Relaxed structures from a DFT study of a Si dangling bond (backed by three C) near the interface of SiO2 on the polar faces of 4H-SiC

They can include metastable forms and reference structures, such as a clean host or a free molecule. Learned potentials proposed many of the starting structures, and made any amorphous part.

A reaction's end (C91H10O64Si120), relaxed in r2SCAN:
285
Lattice="11.0972 0 0 -0.4268 11.089 0 -0.8096 0.6209 25.9901" pbc="T T T"
C 4.063 4.633 0.501
C 4.933 1.633 0.639
C 3.171 7.624 0.62
C 7.961 1.04 0.728
C 0.973 5.3 0.72
C 6.159 6.862 0.693
C 8.277 9.026 0.694
C 2.318 10.559 0.749
C 10.851 0.109 0.756
C 1.886 2.381 0.751
C 10.014 3.05 0.777
C 7.033 3.888 0.77
C 9.184 6.065 0.806
C 0.183 8.287 0.794
C 5.304 9.814 0.775
Si 3.626 2.896 1.227
Si 2.755 5.852 1.164
Si 6.596 2.173 1.34
Si 5.739 5.128 1.288
Si 7.854 7.32 1.345
Si 4.878 8.084 1.326
Si 1.896 8.816 1.335
Si 7.034 10.32 1.262
Si 1.46 0.659 1.371
Si 0.606 3.577 1.375
Si 8.738 4.316 1.382
Si -0.225 6.583 1.427
Si 9.984 9.497 1.37
Si 4.034 11.041 1.353
Si 9.633 1.363 1.486
C 2.751 5.841 3.119
C 6.594 2.149 3.228
C 3.62 2.896 3.155
C 5.729 5.11 3.189
C 7.876 7.317 3.227
C 4.878 8.07 3.21
C 1.905 8.803 3.224
C 7.034 10.31 3.184
C 4.035 11.034 3.233
C 1.468 0.666 3.252
C 9.602 1.386 3.322
C 0.619 3.607 3.254
C 8.736 4.354 3.255
C -0.221 6.57 3.281
C 10 9.519 3.252
Si 3.184 1.176 3.849
Si 5.31 3.385 3.836
Si 2.34 4.124 3.814
Si 7.438 5.592 3.849
Si 4.448 6.339 3.817
Si 1.497 7.07 3.845
Si 6.592 8.569 3.83
Si 6.171 0.427 3.854
Si 0.21 1.894 3.913
Si 8.298 2.631 3.883
Si 10.445 4.842 3.885
Si 9.582 7.802 3.882
Si 3.606 9.305 3.858
Si 0.619 10.024 3.873
Si 8.726 10.749 3.891
C 6.17 0.415 5.747
C 5.312 3.379 5.738
C 2.342 4.123 5.728
C 7.442 5.594 5.741
C 4.453 6.341 5.723
C 1.492 7.072 5.742
C 6.59 8.564 5.731
C 3.183 1.171 5.753
C 0.2 1.896 5.788
C 8.297 2.63 5.764
C 10.442 4.848 5.764
C 9.584 7.806 5.765
C 3.607 9.302 5.753
C 0.621 10.028 5.769
C 8.724 10.753 5.773
Si 1.48 0.667 6.399
Si 9.578 1.394 6.383
Si 6.585 2.136 6.373
Si 3.611 2.891 6.381
Si 0.639 3.627 6.378
Si 8.727 4.36 6.37
Si 5.729 5.109 6.357
Si 2.761 5.842 6.378
Si -0.217 6.577 6.369
Si 7.864 7.326 6.36
Si 4.884 8.065 6.367
Si 1.906 8.796 6.386
Si 10.01 9.53 6.396
Si 7.015 10.276 6.392
Si 4.036 11.024 6.385
C 8.73 4.358 8.248
C 5.726 5.111 8.241
C -0.214 6.582 8.246
C 7.861 7.332 8.237
C 1.477 0.671 8.289
C 9.576 1.392 8.257
C 6.581 2.127 8.257
C 3.611 2.885 8.281
C 0.642 3.629 8.257
C 2.757 5.842 8.277
C 4.886 8.064 8.263
C 1.905 8.797 8.277
C 10.01 9.535 8.281
C 7.014 10.28 8.285
C 4.034 11.02 8.281
Si 6.992 3.858 8.84
Si 9.161 6.115 8.83
Si 7.872 0.918 8.916
Si 4.882 1.651 8.935
Si 1.907 2.402 8.925
Si 10.038 3.107 8.853
Si 4.032 4.608 8.915
Si 1.05 5.346 8.913
Si 6.163 6.831 8.889
Si 3.187 7.566 8.915
Si 0.196 8.3 8.904
Si 8.295 9.046 8.905
Si 5.308 9.784 8.921
Si 2.33 10.524 8.914
Si -0.666 11.266 8.909
C 10.049 3.095 10.715
C 6.984 3.85 10.692
C 9.16 6.121 10.68
C 7.875 0.923 10.829
C 1.902 2.411 10.832
C 4.035 4.608 10.82
C 1.048 5.344 10.825
C 6.164 6.829 10.789
C 3.191 7.568 10.821
C 0.191 8.295 10.796
C 8.293 9.045 10.803
C 5.308 9.784 10.826
C 2.325 10.527 10.802
C -0.671 11.274 10.803
C 4.878 1.65 10.861
Si 8.732 4.356 11.113
Si 1.469 0.677 11.414
Si 5.766 5.091 11.394
Si -0.261 6.56 11.411
Si 7.879 7.299 11.397
Si 1.896 8.802 11.42
Si 10.011 9.543 11.404
Si 7.018 10.28 11.446
Si 9.584 1.427 11.458
Si 6.6 2.165 11.454
Si 3.599 2.898 11.496
Si 0.598 3.624 11.47
Si 2.763 5.843 11.456
Si 4.899 8.06 11.467
Si 4.021 11 11.479
C 8.745 4.342 12.836
C 1.471 0.677 13.272
C 5.806 5.079 13.275
C -0.288 6.533 13.32
C 7.897 7.269 13.299
C 1.879 8.801 13.291
C 10.013 9.558 13.279
C 7.018 10.28 13.338
C 9.579 1.453 13.439
C 6.608 2.178 13.389
C 3.581 2.913 13.445
C 0.56 3.63 13.433
C 2.783 5.856 13.358
C 4.917 8.056 13.411
C 4.018 10.982 13.403
Si 7.622 5.429 13.804
Si 8.34 2.878 13.882
Si 10.185 4.794 13.902
Si 4.549 6.3 13.932
Si 1.429 7.075 13.894
Si 9.593 7.814 13.855
Si 0.619 10.045 13.894
Si 8.726 10.78 13.939
Si 6.165 0.43 13.972
Si 3.16 1.148 13.962
Si 0.221 1.876 14.003
Si 5.332 3.414 13.974
Si 2.261 4.184 14.043
Si 6.657 8.527 13.973
Si 3.556 9.22 14.035
C 8.662 4.382 15.151
H 1.318 7.189 15.337
O 9.542 7.946 15.501
O 0.674 10.211 15.543
O 6.063 0.436 15.592
O 2.958 1.031 15.596
O 5.448 3.629 15.611
O 4.786 6.178 15.561
O 6.99 8.566 15.61
O 8.736 10.523 15.576
O 0.422 1.654 15.667
O 2.122 4.411 15.662
O 3.333 8.961 15.655
Si 8.48 9.018 16.146
Si 1.536 0.547 16.229
H 8.597 4.405 16.235
Si 5.135 4.924 16.542
O -0.061 5.665 16.52
H -0.482 6.539 16.509
H 10.384 1.712 17.076
H -0.589 5.141 17.133
Si 2.333 5.152 17.1
O 2.444 6.77 17.1
Si 3.09 8.254 17.112
Si 6.222 0.756 17.153
O 7.44 1.806 17.324
O 3.846 4.637 17.468
O 6.262 5.272 17.653
O 8.767 8.95 17.711
O 4.88 1.451 17.756
O 4.558 8.192 17.777
O 1.227 11.512 17.831
O 6.098 10.418 17.881
O 10.01 1.531 17.951
O 2.109 9.12 18.073
Si 8.607 2.166 18.383
O 1.496 4.553 18.361
O 8.758 3.795 18.506
Si 5.583 9.075 18.64
O 8.952 6.48 18.712
Si 1.487 10.335 18.945
Si 8.39 7.992 18.954
O 6.782 8.072 19.056
Si 4.558 2.208 19.158
Si 5.863 5.04 19.247
O 2.994 2.576 19.313
O 5.481 3.483 19.421
Si 8.691 5.076 19.507
O 0.069 10.018 19.645
Si 1.892 3.687 19.679
H 4.83 5.945 19.737
O 8.16 1.486 19.783
O 4.848 9.55 19.983
O 7.213 5.225 20.135
O 0.529 2.99 20.224
O 2.507 10.68 20.179
O 4.99 1.155 20.299
O 9.057 8.587 20.284
O 9.79 4.865 20.663
Si 4.061 10.763 20.679
Si -0.998 9.7 20.816
O 2.441 4.641 20.901
Si 8.668 1.174 21.281
Si -0.516 3.602 21.315
O 9.252 10.993 21.296
O 9.521 2.477 21.747
O 1.053 6.702 21.752
O -0.223 9.037 22.075
O 7.35 0.928 22.208
Si 1.653 5.253 22.185
O 4.521 10.661 22.23
O 0.407 4.23 22.512
Si 0.197 7.644 22.755
Si 5.622 11.523 23.068
O 9.965 6.804 23.198
O 2.531 5.525 23.517
O 5.22 1.574 23.826
O 1.143 7.92 24.045
O 8.835 4.463 24.093
O 4.103 3.702 24.216
O 9.771 2.035 24.317
O 5.085 5.989 24.308
O 3.938 8.181 24.263
O 6.678 8.248 24.272
O 2.39 10.117 24.328
O 8.71 10.378 24.325
O 6.162 10.656 24.308
O 0.001 11.237 24.325
O 2.621 1.583 24.359
Si 9.592 5.881 24.465
Si 3.682 5.179 24.608
Si 4.074 2.206 24.745
Si 5.324 7.513 24.815
Si 2.444 8.561 24.762
Si 7.318 9.671 24.832
Si 1.5 11.319 24.897
Si 9.635 11.627 24.882
Si 8.8 3.125 25.04
O 7.447 2.143 25.318
O -0.092 5.667 25.279
O 8.549 6.766 25.347
H 0.995 3.013 25.646
H 6.255 4.498 25.665
H -0.646 8.861 25.689
H 4.461 10.445 25.672

A reaction's end (C91H10O64Si120), relaxed in r2SCAN:
285
Lattice="11.0972 0 0 -0.4268 11.089 0 -0.8096 0.6209 25.9901" pbc="T T T"
C 4.059 4.634 0.502
C 4.929 1.633 0.64
C 3.168 7.625 0.623
C 7.957 1.041 0.728
C 0.968 5.301 0.719
C 6.154 6.863 0.694
C 8.273 9.026 0.695
C 2.314 10.56 0.749
C 10.847 0.111 0.754
C 1.882 2.382 0.751
C 10.009 3.051 0.776
C 7.029 3.889 0.771
C 9.179 6.066 0.808
C 0.179 8.289 0.794
C 5.299 9.815 0.775
Si 3.623 2.897 1.227
Si 2.75 5.852 1.163
Si 6.592 2.174 1.34
Si 5.735 5.13 1.289
Si 7.85 7.321 1.345
Si 4.874 8.085 1.326
Si 1.892 8.818 1.335
Si 7.029 10.321 1.261
Si 1.455 0.661 1.37
Si 0.602 3.579 1.374
Si 8.733 4.317 1.382
Si -0.229 6.585 1.427
Si 9.979 9.499 1.369
Si 4.029 11.042 1.354
Si 9.629 1.364 1.485
C 2.746 5.843 3.119
C 6.589 2.151 3.228
C 3.615 2.898 3.156
C 5.724 5.111 3.189
C 7.871 7.319 3.228
C 4.873 8.072 3.21
C 1.9 8.805 3.224
C 7.029 10.312 3.183
C 4.03 11.036 3.234
C 1.464 0.668 3.252
C 9.597 1.388 3.321
C 0.614 3.609 3.254
C 8.731 4.356 3.255
C -0.226 6.572 3.281
C 9.995 9.521 3.251
Si 3.18 1.178 3.849
Si 5.305 3.386 3.836
Si 2.336 4.125 3.814
Si 7.433 5.594 3.848
Si 4.443 6.341 3.817
Si 1.492 7.072 3.844
Si 6.587 8.571 3.829
Si 6.166 0.429 3.853
Si 0.205 1.895 3.912
Si 8.293 2.632 3.882
Si 10.441 4.844 3.884
Si 9.577 7.804 3.881
Si 3.602 9.307 3.857
Si 0.614 10.026 3.872
Si 8.721 10.751 3.89
C 6.164 0.417 5.747
C 5.307 3.381 5.738
C 2.337 4.126 5.728
C 7.436 5.596 5.74
C 4.448 6.344 5.722
C 1.488 7.074 5.741
C 6.584 8.566 5.729
C 3.179 1.174 5.754
C 0.195 1.898 5.788
C 8.291 2.631 5.763
C 10.437 4.85 5.763
C 9.579 7.808 5.764
C 3.602 9.305 5.753
C 0.616 10.03 5.768
C 8.718 10.756 5.771
Si 1.476 0.67 6.398
Si 9.573 1.396 6.381
Si 6.58 2.138 6.372
Si 3.607 2.894 6.383
Si 0.634 3.629 6.376
Si 8.722 4.361 6.367
Si 5.723 5.111 6.357
Si 2.757 5.845 6.377
Si -0.222 6.579 6.366
Si 7.858 7.328 6.357
Si 4.878 8.068 6.366
Si 1.902 8.799 6.384
Si 10.005 9.533 6.392
Si 7.009 10.279 6.389
Si 4.031 11.027 6.385
C 8.724 4.359 8.244
C 5.718 5.114 8.242
C -0.219 6.584 8.243
C 7.855 7.335 8.232
C 1.474 0.674 8.289
C 9.571 1.395 8.254
C 6.575 2.129 8.257
C 3.607 2.89 8.284
C 0.638 3.631 8.256
C 2.752 5.845 8.277
C 4.879 8.067 8.262
C 1.901 8.8 8.275
C 10.005 9.539 8.277
C 7.007 10.282 8.282
C 4.029 11.023 8.283
Si 10.033 3.11 8.85
Si 6.985 3.861 8.836
Si 9.154 6.116 8.821
Si 7.869 0.92 8.913
Si 4.876 1.655 8.938
Si 1.904 2.405 8.924
Si 4.024 4.614 8.921
Si 1.047 5.349 8.909
Si 6.156 6.834 8.885
Si 3.182 7.568 8.916
Si 0.192 8.305 8.896
Si 8.29 9.049 8.899
Si 5.302 9.786 8.921
Si 2.325 10.526 8.915
Si -0.67 11.27 8.905
C 10.045 3.1 10.713
C 6.975 3.851 10.688
C 9.15 6.122 10.669
C 7.873 0.924 10.823
C 1.9 2.415 10.832
C 4.024 4.618 10.835
C 1.044 5.348 10.821
C 6.156 6.832 10.782
C 3.184 7.571 10.825
C 0.186 8.301 10.786
C 8.288 9.049 10.795
C 5.302 9.785 10.827
C 2.32 10.528 10.805
C -0.674 11.28 10.797
C 4.872 1.653 10.868
Si 8.722 4.357 11.104
Si 1.466 0.68 11.412
Si 6.6 2.164 11.45
Si 5.761 5.096 11.394
Si -0.27 6.566 11.385
Si 7.87 7.302 11.384
Si 1.889 8.803 11.422
Si 10.007 9.549 11.393
Si 7.013 10.282 11.443
Si 9.581 1.43 11.455
Si 3.593 2.905 11.506
Si 0.598 3.627 11.464
Si 2.749 5.854 11.474
Si 4.894 8.06 11.469
Si 4.015 11 11.484
C 8.728 4.342 12.829
C 1.471 0.684 13.27
C 5.803 5.082 13.272
C -0.306 6.541 13.278
C 7.882 7.274 13.282
C 1.867 8.796 13.298
C 10.008 9.566 13.264
C 7.014 10.281 13.334
C 9.58 1.458 13.437
C 6.617 2.172 13.378
C 0.56 3.634 13.423
C 2.753 5.882 13.402
C 4.913 8.049 13.414
C 4.014 10.978 13.408
C 3.578 2.926 13.468
Si 7.624 5.439 13.804
Si 9.572 7.822 13.818
Si 8.348 2.883 13.888
Si 10.185 4.8 13.854
Si 4.543 6.295 13.948
Si 1.372 7.091 13.912
Si 0.613 10.053 13.889
Si 8.722 10.784 13.933
Si 6.162 0.429 13.973
Si 3.16 1.149 13.967
Si 0.222 1.88 14.004
Si 5.35 3.407 13.959
Si 6.651 8.53 13.969
Si 3.55 9.206 14.041
Si 2.242 4.201 14.07
C 8.711 4.417 15.154
O 1.08 7.206 15.517
O 9.535 7.945 15.467
O 0.659 10.223 15.536
O 6.061 0.436 15.592
O 2.961 1.026 15.599
O 5.565 3.594 15.585
O 4.795 6.118 15.573
O 6.993 8.562 15.603
O 3.346 8.9 15.649
O 8.735 10.521 15.567
O 0.434 1.668 15.665
O 2.027 4.465 15.689
H 0.186 7.475 15.782
Si 8.483 9.015 16.137
Si 1.535 0.55 16.23
H 8.691 4.458 16.24
Si 5.205 4.859 16.53
H 10.412 1.754 17.104
Si 2.46 5.077 17.139
Si 3.112 8.215 17.123
Si 6.244 0.767 17.151
O 7.459 1.819 17.299
O 2.669 6.665 17.287
O 3.918 4.418 17.402
O 6.283 5.257 17.662
O 8.799 8.945 17.693
O 4.903 1.451 17.77
O 4.585 8.276 17.773
O 1.242 11.5 17.828
O 6.159 10.445 17.887
O 10.018 1.516 17.956
O 2.081 9.084 18.032
O 1.529 4.516 18.339
Si 8.614 2.154 18.382
O 8.744 3.773 18.522
Si 5.631 9.107 18.643
O 8.947 6.469 18.684
H 0.528 7.269 18.8
Si 8.419 7.982 18.934
Si 1.502 10.307 18.926
O 6.812 8.076 19.034
Si 4.572 2.207 19.173
O 3.006 2.563 19.339
Si 5.891 5.031 19.261
O 5.501 3.477 19.451
Si 8.71 5.074 19.486
H 0.455 6.981 19.478
Si 1.889 3.668 19.683
H 4.836 5.933 19.713
O 0.088 10.033 19.652
O 8.152 1.448 19.767
O 4.931 9.569 20.009
O 7.237 5.231 20.141
O 2.548 10.632 20.142
O 0.526 2.973 20.22
O 4.995 1.155 20.318
O 9.081 8.581 20.266
O 9.813 4.871 20.645
Si 4.086 10.754 20.68
Si -0.986 9.698 20.81
O 2.426 4.637 20.9
Si 8.661 1.159 21.269
Si -0.523 3.595 21.303
O 9.256 10.985 21.297
O 9.502 2.476 21.726
O 1.05 6.691 21.775
O -0.217 9.033 22.073
O 7.347 0.914 22.205
Si 1.643 5.237 22.193
O 4.51 10.655 22.243
O 0.396 4.212 22.512
Si 0.192 7.643 22.764
Si 5.619 11.518 23.069
O 9.956 6.808 23.201
O 2.521 5.507 23.525
O 5.221 1.572 23.828
O 8.826 4.464 24.093
O 1.134 7.92 24.057
O 4.113 3.702 24.223
O 9.762 2.035 24.312
O 5.078 5.991 24.309
O 3.932 8.182 24.265
O 6.673 8.249 24.273
O 2.385 10.117 24.33
O 8.708 10.376 24.327
O 6.16 10.658 24.314
O -0.003 11.242 24.325
O 2.62 1.585 24.36
Si 9.583 5.882 24.466
Si 3.679 5.175 24.611
Si 4.075 2.205 24.745
Si 5.318 7.515 24.816
Si 2.439 8.563 24.765
Si 7.316 9.671 24.833
Si 1.497 11.322 24.897
Si 9.63 11.628 24.88
Si 8.794 3.125 25.039
O 7.441 2.144 25.32
O -0.1 5.666 25.279
O 8.542 6.767 25.349
H 0.991 3.014 25.645
H 6.251 4.498 25.666
H -0.65 8.863 25.689
H 4.456 10.446 25.673

A reaction's end (C91H10O64Si120), relaxed in HSE06:
285
Lattice="11.0972 0 0 -0.4268 11.089 0 -0.8096 0.6209 25.9901" pbc="T T T"
C 4.061 4.633 0.514
C 3.168 7.624 0.635
C 7.965 1.047 0.74
C 4.936 1.633 0.655
C 0.97 5.3 0.731
C 6.156 6.863 0.711
C 8.274 9.031 0.71
C 10.852 0.113 0.778
C 1.888 2.381 0.77
C 10.015 3.052 0.802
C 7.033 3.89 0.787
C 9.185 6.067 0.812
C 0.183 8.289 0.813
C 5.306 9.816 0.789
C 2.319 10.56 0.769
Si 3.629 2.896 1.242
Si 2.752 5.851 1.179
Si 5.737 5.129 1.302
Si 4.876 8.086 1.339
Si 7.035 10.327 1.279
Si 1.46 0.661 1.391
Si 6.598 2.175 1.36
Si 0.608 3.579 1.395
Si 8.738 4.32 1.399
Si -0.225 6.584 1.444
Si 7.854 7.321 1.356
Si 1.895 8.818 1.352
Si 9.982 9.499 1.386
Si 4.035 11.043 1.369
Si 9.634 1.364 1.508
C 2.751 5.842 3.129
C 6.595 2.15 3.243
C 3.621 2.897 3.167
C 5.728 5.111 3.2
C 7.876 7.318 3.237
C 4.878 8.071 3.221
C 1.905 8.804 3.237
C 7.035 10.312 3.196
C 4.036 11.035 3.246
C 1.469 0.667 3.268
C 9.602 1.387 3.34
C 0.62 3.608 3.27
C 8.736 4.356 3.269
C -0.221 6.57 3.295
C 9.999 9.52 3.265
Si 5.31 3.386 3.846
Si 2.342 4.124 3.824
Si 4.448 6.34 3.826
Si 6.592 8.571 3.837
Si 6.172 0.428 3.865
Si 3.186 1.178 3.86
Si 0.211 1.894 3.926
Si 8.299 2.632 3.894
Si 10.445 4.843 3.896
Si 7.438 5.594 3.857
Si 1.498 7.071 3.854
Si 9.582 7.803 3.892
Si 3.607 9.306 3.868
Si 0.619 10.024 3.884
Si 8.726 10.749 3.903
C 5.313 3.379 5.744
C 2.344 4.124 5.733
C 7.442 5.595 5.746
C 4.453 6.342 5.727
C 1.494 7.072 5.747
C 6.59 8.564 5.735
C 6.17 0.415 5.754
C 3.184 1.171 5.759
C 0.201 1.896 5.797
C 8.297 2.631 5.772
C 10.443 4.848 5.771
C 9.585 7.806 5.771
C 3.607 9.302 5.759
C 0.621 10.028 5.775
C 8.724 10.753 5.781
Si 1.482 0.667 6.403
Si 9.579 1.394 6.386
Si 6.586 2.136 6.376
Si 3.613 2.891 6.385
Si 0.641 3.628 6.38
Si 8.728 4.36 6.373
Si 5.729 5.11 6.359
Si 2.763 5.842 6.381
Si -0.215 6.577 6.37
Si 7.864 7.326 6.361
Si 4.885 8.065 6.369
Si 1.907 8.796 6.388
Si 10.011 9.53 6.399
Si 7.015 10.276 6.395
Si 4.037 11.025 6.388
C 8.731 4.357 8.248
C 5.726 5.111 8.239
C -0.211 6.582 8.244
C 7.862 7.333 8.235
C 1.479 0.67 8.29
C 9.576 1.39 8.256
C 6.581 2.126 8.256
C 3.613 2.884 8.281
C 0.645 3.628 8.255
C 2.759 5.841 8.276
C 4.887 8.064 8.261
C 1.907 8.797 8.277
C 10.011 9.534 8.281
C 7.014 10.279 8.285
C 4.035 11.02 8.282
Si 10.041 3.105 8.847
Si 6.992 3.857 8.833
Si 9.163 6.115 8.822
Si 7.874 0.918 8.914
Si 4.883 1.651 8.934
Si 1.908 2.401 8.922
Si 4.034 4.607 8.912
Si 1.052 5.345 8.909
Si 6.164 6.831 8.885
Si 3.189 7.565 8.911
Si 0.198 8.3 8.9
Si 8.296 9.046 8.901
Si 5.308 9.783 8.918
Si 2.332 10.523 8.911
Si -0.665 11.266 8.906
C 10.053 3.092 10.705
C 6.983 3.847 10.681
C 9.163 6.121 10.669
C 7.876 0.923 10.823
C 1.904 2.41 10.825
C 4.037 4.606 10.812
C 1.05 5.341 10.816
C 6.165 6.829 10.78
C 3.193 7.567 10.813
C 0.193 8.293 10.788
C 8.294 9.044 10.795
C 5.309 9.783 10.82
C 2.328 10.526 10.796
C -0.67 11.273 10.795
C 4.879 1.648 10.856
Si 8.734 4.354 11.089
Si 1.47 0.676 11.402
Si 9.586 1.425 11.45
Si 6.601 2.164 11.445
Si 5.768 5.09 11.382
Si 2.765 5.841 11.443
Si -0.259 6.558 11.398
Si 7.881 7.297 11.384
Si 1.898 8.8 11.408
Si 10.013 9.541 11.391
Si 7.019 10.28 11.436
Si 3.601 2.897 11.488
Si 0.6 3.622 11.46
Si 4.9 8.059 11.458
Si 4.022 10.998 11.473
C 8.747 4.339 12.81
C 1.472 0.676 13.258
C 5.811 5.078 13.259
C 2.787 5.854 13.341
C -0.285 6.527 13.302
C 7.899 7.264 13.281
C 1.881 8.798 13.277
C 10.015 9.555 13.262
C 7.018 10.279 13.325
C 9.579 1.45 13.425
C 6.612 2.178 13.376
C 3.582 2.913 13.434
C 0.561 3.627 13.416
C 4.919 8.055 13.396
C 4.02 10.98 13.396
Si 7.627 5.425 13.779
Si 9.596 7.81 13.833
Si 3.159 1.147 13.949
Si 8.344 2.878 13.858
Si 10.187 4.789 13.874
Si 4.552 6.297 13.913
Si 1.432 7.071 13.873
Si 0.62 10.043 13.875
Si 8.728 10.774 13.922
Si 6.167 0.431 13.962
Si 0.221 1.872 13.988
Si 5.335 3.415 13.957
Si 2.261 4.185 14.027
Si 6.662 8.523 13.952
Si 3.557 9.217 14.023
C 8.671 4.381 15.118
H 1.326 7.178 15.317
O 4.789 6.175 15.539
O 9.548 7.937 15.477
O 0.673 10.209 15.52
O 6.072 0.448 15.581
O 2.949 1.029 15.579
O 0.418 1.647 15.648
O 5.451 3.635 15.59
O 2.111 4.42 15.642
O 6.997 8.556 15.584
O 3.333 8.958 15.641
O 8.739 10.507 15.556
Si 8.484 9.003 16.12
Si 1.529 0.541 16.208
H 8.614 4.405 16.201
Si 5.13 4.924 16.522
O -0.056 5.687 16.535
H -0.452 6.566 16.473
Si 6.217 0.759 17.144
H 10.38 1.736 17.06
Si 2.326 5.159 17.079
O 2.448 6.775 17.076
Si 3.085 8.258 17.099
H -0.58 5.219 17.188
O 7.44 1.795 17.332
O 3.837 4.638 17.439
O 6.246 5.268 17.641
O 4.878 1.459 17.742
O 8.762 8.922 17.684
O 4.544 8.208 17.779
O 1.219 11.495 17.81
O 10.012 1.558 17.935
O 6.08 10.421 17.869
O 2.092 9.11 18.057
Si 8.606 2.169 18.382
O 1.504 4.571 18.352
O 8.734 3.796 18.507
Si 5.577 9.083 18.636
O 8.938 6.471 18.726
Si 8.383 7.987 18.941
Si 1.483 10.327 18.93
O 6.777 8.082 19.044
Si 4.543 2.211 19.142
Si 5.841 5.04 19.231
O 2.982 2.582 19.295
O 5.459 3.487 19.411
Si 8.664 5.068 19.514
O 0.074 10.019 19.65
Si 1.89 3.7 19.666
H 4.807 5.948 19.716
O 8.183 1.484 19.784
O 4.859 9.558 19.987
O 7.184 5.224 20.127
O 0.523 3.012 20.204
O 2.512 10.669 20.155
O 4.972 1.16 20.281
O 9.055 8.593 20.26
O 9.755 4.843 20.673
Si 4.059 10.768 20.669
Si -0.998 9.69 20.811
O 2.443 4.642 20.894
Si 8.677 1.165 21.282
Si -0.518 3.597 21.309
O 9.249 10.976 21.299
O 9.546 2.453 21.753
O 1.059 6.691 21.764
O -0.233 9.011 22.066
O 7.351 0.931 22.201
Si 1.659 5.242 22.184
O 4.519 10.682 22.22
O 0.411 4.222 22.499
Si 0.201 7.633 22.763
Si 5.626 11.529 23.064
O 9.977 6.793 23.222
O 2.535 5.498 23.52
O 5.226 1.572 23.837
O 1.151 7.921 24.046
O 8.836 4.462 24.126
O 4.121 3.701 24.241
O 9.761 2.034 24.342
O 5.077 5.996 24.325
O 3.936 8.187 24.285
O 6.676 8.25 24.301
O 2.381 10.118 24.349
O 6.168 10.655 24.296
O 2.631 1.583 24.381
O 8.712 10.381 24.356
O 0.001 11.252 24.351
Si 9.595 5.878 24.491
Si 3.682 5.174 24.62
Si 4.084 2.204 24.76
Si 5.318 7.517 24.836
Si 2.441 8.564 24.777
Si 7.315 9.677 24.847
Si 1.501 11.324 24.919
Si 9.634 11.63 24.908
Si 8.799 3.124 25.07
O -0.096 5.67 25.31
O 7.448 2.146 25.355
O 8.555 6.763 25.371
H 0.996 3.009 25.666
H 6.254 4.499 25.684
H -0.647 8.865 25.709
H 4.467 10.448 25.687
